Relaxed structures from a DFT study of CH2CHC adsorbed on Mo(110)

They can include metastable forms and reference structures, such as a clean host or a free molecule. Learned potentials proposed many of the starting structures, and made any amorphous part.

A slab (C3H3Mo64), relaxed in rev-vdW-DF2 with the first 32 atoms held:
70
Lattice="10.9074 0 0 -3.6358 10.2836 0 0 0 22.5" pbc="T T F"
Mo 0 0 6
Mo 2.727 0 6
Mo 5.454 0 6
Mo 8.181 0 6
Mo -0.909 2.571 6
Mo 1.818 2.571 6
Mo 4.545 2.571 6
Mo 7.272 2.571 6
Mo -1.818 5.142 6
Mo 0.909 5.142 6
Mo 3.636 5.142 6
Mo 6.363 5.142 6
Mo -2.727 7.713 6
Mo 0 7.713 6
Mo 2.727 7.713 6
Mo 5.454 7.713 6
Mo 0.909 1.285 8.226
Mo 3.636 1.285 8.226
Mo 6.363 1.285 8.226
Mo 9.089 1.285 8.226
Mo 0 3.856 8.226
Mo 2.727 3.856 8.226
Mo 5.454 3.856 8.226
Mo 8.181 3.856 8.226
Mo -0.909 6.427 8.226
Mo 1.818 6.427 8.226
Mo 4.545 6.427 8.226
Mo 7.272 6.427 8.226
Mo -1.818 8.998 8.226
Mo 0.909 8.998 8.226
Mo 3.636 8.998 8.226
Mo 6.363 8.998 8.226
Mo 1.818 2.573 10.449
Mo -1.799 5.153 10.439
Mo 1.807 10.254 10.437
Mo -0.911 2.578 10.467
Mo 4.547 2.558 10.473
Mo 7.26 2.561 10.473
Mo 0.917 5.14 10.465
Mo 3.633 5.143 10.452
Mo 6.374 5.134 10.476
Mo -0.002 7.705 10.468
Mo 2.727 7.712 10.463
Mo 5.454 7.711 10.459
Mo 8.178 7.708 10.462
Mo -0.91 10.279 10.458
Mo 4.533 10.278 10.479
Mo 7.267 10.279 10.453
Mo 9.205 1.243 12.641
Mo 0.937 1.262 12.6
Mo 3.622 1.276 12.584
Mo 0.031 3.837 12.614
Mo 2.687 3.856 12.617
Mo -0.922 6.43 12.584
Mo 1.829 6.422 12.603
Mo 4.543 6.423 12.606
Mo 7.27 6.434 12.598
Mo -1.813 8.992 12.598
Mo 0.936 9.005 12.593
Mo 3.638 9.031 12.611
Mo 6.374 8.988 12.616
Mo 6.373 1.311 12.679
Mo 8.193 3.835 12.665
Mo 5.34 3.902 12.666
C 6.685 2.905 13.972
H 9.042 1.659 14.647
C 9.049 2.801 14.554
C 7.732 3.369 14.81
H -1.014 3.186 15.146
H 7.601 4.181 15.534

A slab (C3H3Mo64), relaxed in rev-vdW-DF2 with the first 32 atoms held:
70
Lattice="10.9074 0 0 -3.6358 10.2836 0 0 0 22.5" pbc="T T F"
Mo 0 0 6
Mo 2.727 0 6
Mo 5.454 0 6
Mo 8.181 0 6
Mo -0.909 2.571 6
Mo 1.818 2.571 6
Mo 4.545 2.571 6
Mo 7.272 2.571 6
Mo -1.818 5.142 6
Mo 0.909 5.142 6
Mo 3.636 5.142 6
Mo 6.363 5.142 6
Mo -2.727 7.713 6
Mo 0 7.713 6
Mo 2.727 7.713 6
Mo 5.454 7.713 6
Mo 0.909 1.285 8.226
Mo 3.636 1.285 8.226
Mo 6.363 1.285 8.226
Mo 9.089 1.285 8.226
Mo 0 3.856 8.226
Mo 2.727 3.856 8.226
Mo 5.454 3.856 8.226
Mo 8.181 3.856 8.226
Mo -0.909 6.427 8.226
Mo 1.818 6.427 8.226
Mo 4.545 6.427 8.226
Mo 7.272 6.427 8.226
Mo -1.818 8.998 8.226
Mo 0.909 8.998 8.226
Mo 3.636 8.998 8.226
Mo 6.363 8.998 8.226
Mo 1.813 2.548 10.439
Mo 5.478 7.733 10.437
Mo 1.816 10.282 10.449
Mo 0.006 0.004 10.468
Mo 8.185 0.002 10.459
Mo -0.906 2.575 10.462
Mo 4.538 2.57 10.467
Mo 7.275 2.577 10.453
Mo -1.817 5.142 10.459
Mo 0.919 5.134 10.475
Mo 3.642 5.156 10.473
Mo 6.363 5.155 10.479
Mo -2.726 7.713 10.463
Mo -0.002 7.714 10.452
Mo 2.74 7.715 10.473
Mo -0.904 10.277 10.465
Mo 0.9 1.294 12.584
Mo 3.665 1.261 12.615
Mo 6.393 1.266 12.6
Mo 9.097 1.281 12.598
Mo 5.532 3.761 12.64
Mo 8.194 3.848 12.616
Mo -0.008 3.855 12.599
Mo -0.907 6.43 12.607
Mo 7.24 6.413 12.612
Mo -1.81 8.989 12.603
Mo 0.896 9.034 12.617
Mo 3.64 9.013 12.584
Mo 6.364 8.968 12.594
Mo 2.749 3.849 12.662
Mo 4.522 6.404 12.681
Mo 1.736 6.518 12.665
C 3.12 5.577 13.973
C 4.005 3.381 14.547
H 5.076 3.775 14.643
C 3.029 4.432 14.807
H 3.924 2.455 15.136
H 2.222 4.281 15.532

A slab (C3H3Mo64), relaxed in rev-vdW-DF2 with the first 32 atoms held:
70
Lattice="10.9074 0 0 -3.6358 10.2836 0 0 0 22.5" pbc="T T F"
Mo 0 0 6
Mo 2.727 0 6
Mo 5.454 0 6
Mo 8.181 0 6
Mo -0.909 2.571 6
Mo 1.818 2.571 6
Mo 4.545 2.571 6
Mo 7.272 2.571 6
Mo -1.818 5.142 6
Mo 0.909 5.142 6
Mo 3.636 5.142 6
Mo 6.363 5.142 6
Mo -2.727 7.713 6
Mo 0 7.713 6
Mo 2.727 7.713 6
Mo 5.454 7.713 6
Mo 0.909 1.285 8.226
Mo 3.636 1.285 8.226
Mo 6.363 1.285 8.226
Mo 9.089 1.285 8.226
Mo 0 3.856 8.226
Mo 2.727 3.856 8.226
Mo 5.454 3.856 8.226
Mo 8.181 3.856 8.226
Mo -0.909 6.427 8.226
Mo 1.818 6.427 8.226
Mo 4.545 6.427 8.226
Mo 7.272 6.427 8.226
Mo -1.818 8.998 8.226
Mo 0.909 8.998 8.226
Mo 3.636 8.998 8.226
Mo 6.363 8.998 8.226
Mo 1.804 2.537 10.426
Mo -2.717 7.712 10.449
Mo 5.472 7.737 10.433
Mo 8.178 0.009 10.465
Mo 4.53 2.576 10.486
Mo 7.26 2.573 10.462
Mo 9.991 2.568 10.47
Mo 0.909 5.126 10.472
Mo 3.625 5.126 10.457
Mo 6.354 5.148 10.473
Mo 9.087 5.138 10.454
Mo 0.001 7.71 10.45
Mo 2.749 7.708 10.479
Mo -0.906 10.282 10.462
Mo 1.824 10.282 10.466
Mo 7.272 10.278 10.474
Mo 0.935 1.304 12.601
Mo 3.63 1.315 12.609
Mo 6.358 1.27 12.617
Mo 9.079 1.28 12.592
Mo 0.006 3.838 12.584
Mo 5.523 3.816 12.629
Mo 8.165 3.857 12.614
Mo -0.948 6.436 12.6
Mo 1.766 6.423 12.605
Mo 7.311 6.416 12.607
Mo -1.793 8.997 12.605
Mo 0.908 8.977 12.6
Mo 6.401 8.999 12.571
Mo 2.747 3.888 12.703
Mo 4.636 6.474 12.67
Mo 3.579 8.963 12.667
C 3.203 5.437 13.977
C 4.192 7.641 14.634
H 3.218 8.223 14.678
C 4.047 6.2 14.829
H 4.97 8.108 15.248
H 4.697 5.717 15.569

A slab (C3H3Mo64), relaxed in rev-vdW-DF2 with the first 32 atoms held:
70
Lattice="10.9074 0 0 -3.6358 10.2836 0 0 0 22.5" pbc="T T F"
Mo 0 0 6
Mo 2.727 0 6
Mo 5.454 0 6
Mo 8.181 0 6
Mo -0.909 2.571 6
Mo 1.818 2.571 6
Mo 4.545 2.571 6
Mo 7.272 2.571 6
Mo -1.818 5.142 6
Mo 0.909 5.142 6
Mo 3.636 5.142 6
Mo 6.363 5.142 6
Mo -2.727 7.713 6
Mo 0 7.713 6
Mo 2.727 7.713 6
Mo 5.454 7.713 6
Mo 0.909 1.285 8.226
Mo 3.636 1.285 8.226
Mo 6.363 1.285 8.226
Mo 9.089 1.285 8.226
Mo 0 3.856 8.226
Mo 2.727 3.856 8.226
Mo 5.454 3.856 8.226
Mo 8.181 3.856 8.226
Mo -0.909 6.427 8.226
Mo 1.818 6.427 8.226
Mo 4.545 6.427 8.226
Mo 7.272 6.427 8.226
Mo -1.818 8.998 8.226
Mo 0.909 8.998 8.226
Mo 3.636 8.998 8.226
Mo 6.363 8.998 8.226
Mo 4.579 2.59 10.445
Mo 7.296 2.58 10.435
Mo -0.005 7.692 10.441
Mo 8.174 7.694 10.446
Mo 5.449 0.013 10.482
Mo 8.175 0.011 10.481
Mo -0.905 2.568 10.46
Mo 1.808 2.57 10.464
Mo -1.816 5.136 10.467
Mo 0.909 5.139 10.456
Mo 3.634 5.138 10.457
Mo 6.365 5.146 10.469
Mo 2.725 7.714 10.467
Mo 5.452 7.719 10.466
Mo -3.625 10.281 10.477
Mo -0.907 10.264 10.463
Mo 3.529 1.338 12.627
Mo 9.088 1.269 12.619
Mo 5.461 3.835 12.586
Mo 8.168 3.822 12.591
Mo 0.003 3.855 12.61
Mo 2.712 3.877 12.606
Mo 1.837 6.399 12.616
Mo 4.541 6.437 12.604
Mo 7.287 6.431 12.597
Mo -0.894 6.452 12.593
Mo 0.978 8.943 12.628
Mo 3.696 8.949 12.636
Mo -1.766 9.021 12.639
Mo 6.366 9 12.606
Mo 0.851 1.323 12.652
Mo 6.323 1.254 12.701
C 4.903 0.29 13.953
C 2.43 0.309 14.444
H -1.304 9.453 14.589
C 3.806 0.774 14.74
H 1.656 0.795 15.069
H 3.939 1.541 15.513

A slab (C3H3Mo64), relaxed in rev-vdW-DF2 with the first 32 atoms held:
70
Lattice="10.9074 0 0 -3.6358 10.2836 0 0 0 22.5" pbc="T T F"
Mo 0 0 6
Mo 2.727 0 6
Mo 5.454 0 6
Mo 8.181 0 6
Mo -0.909 2.571 6
Mo 1.818 2.571 6
Mo 4.545 2.571 6
Mo 7.272 2.571 6
Mo -1.818 5.142 6
Mo 0.909 5.142 6
Mo 3.636 5.142 6
Mo 6.363 5.142 6
Mo -2.727 7.713 6
Mo 0 7.713 6
Mo 2.727 7.713 6
Mo 5.454 7.713 6
Mo 0.909 1.285 8.226
Mo 3.636 1.285 8.226
Mo 6.363 1.285 8.226
Mo 9.089 1.285 8.226
Mo 0 3.856 8.226
Mo 2.727 3.856 8.226
Mo 5.454 3.856 8.226
Mo 8.181 3.856 8.226
Mo -0.909 6.427 8.226
Mo 1.818 6.427 8.226
Mo 4.545 6.427 8.226
Mo 7.272 6.427 8.226
Mo -1.818 8.998 8.226
Mo 0.909 8.998 8.226
Mo 3.636 8.998 8.226
Mo 6.363 8.998 8.226
Mo 4.534 2.563 10.441
Mo 6.386 5.174 10.426
Mo -0.94 10.241 10.417
Mo 5.431 0.001 10.467
Mo 8.163 0.012 10.459
Mo 10.895 0.002 10.462
Mo 1.825 2.561 10.481
Mo 7.258 2.595 10.488
Mo 9.995 2.576 10.466
Mo -1.799 5.137 10.471
Mo 0.928 5.127 10.476
Mo 3.655 5.127 10.481
Mo 0.003 7.7 10.466
Mo 2.726 7.711 10.457
Mo 5.446 7.728 10.454
Mo 8.178 7.71 10.462
Mo 3.552 1.184 12.625
Mo 0.889 1.284 12.602
Mo 6.371 1.288 12.63
Mo 9.078 1.292 12.602
Mo 0.026 3.851 12.616
Mo -0.889 6.423 12.607
Mo 1.838 6.406 12.604
Mo 4.541 6.483 12.59
Mo 7.287 6.472 12.565
Mo -1.814 8.991 12.592
Mo 0.906 8.986 12.603
Mo 3.618 9.021 12.604
Mo 6.357 9.019 12.601
Mo 2.809 3.834 12.694
Mo 8.222 3.845 12.659
Mo 5.558 4.002 12.673
C 4.354 2.657 13.873
C 5.612 2.688 14.529
H 6.147 1.704 14.74
C 6.41 3.874 14.782
H 7.433 3.689 15.152
H 5.937 4.746 15.247
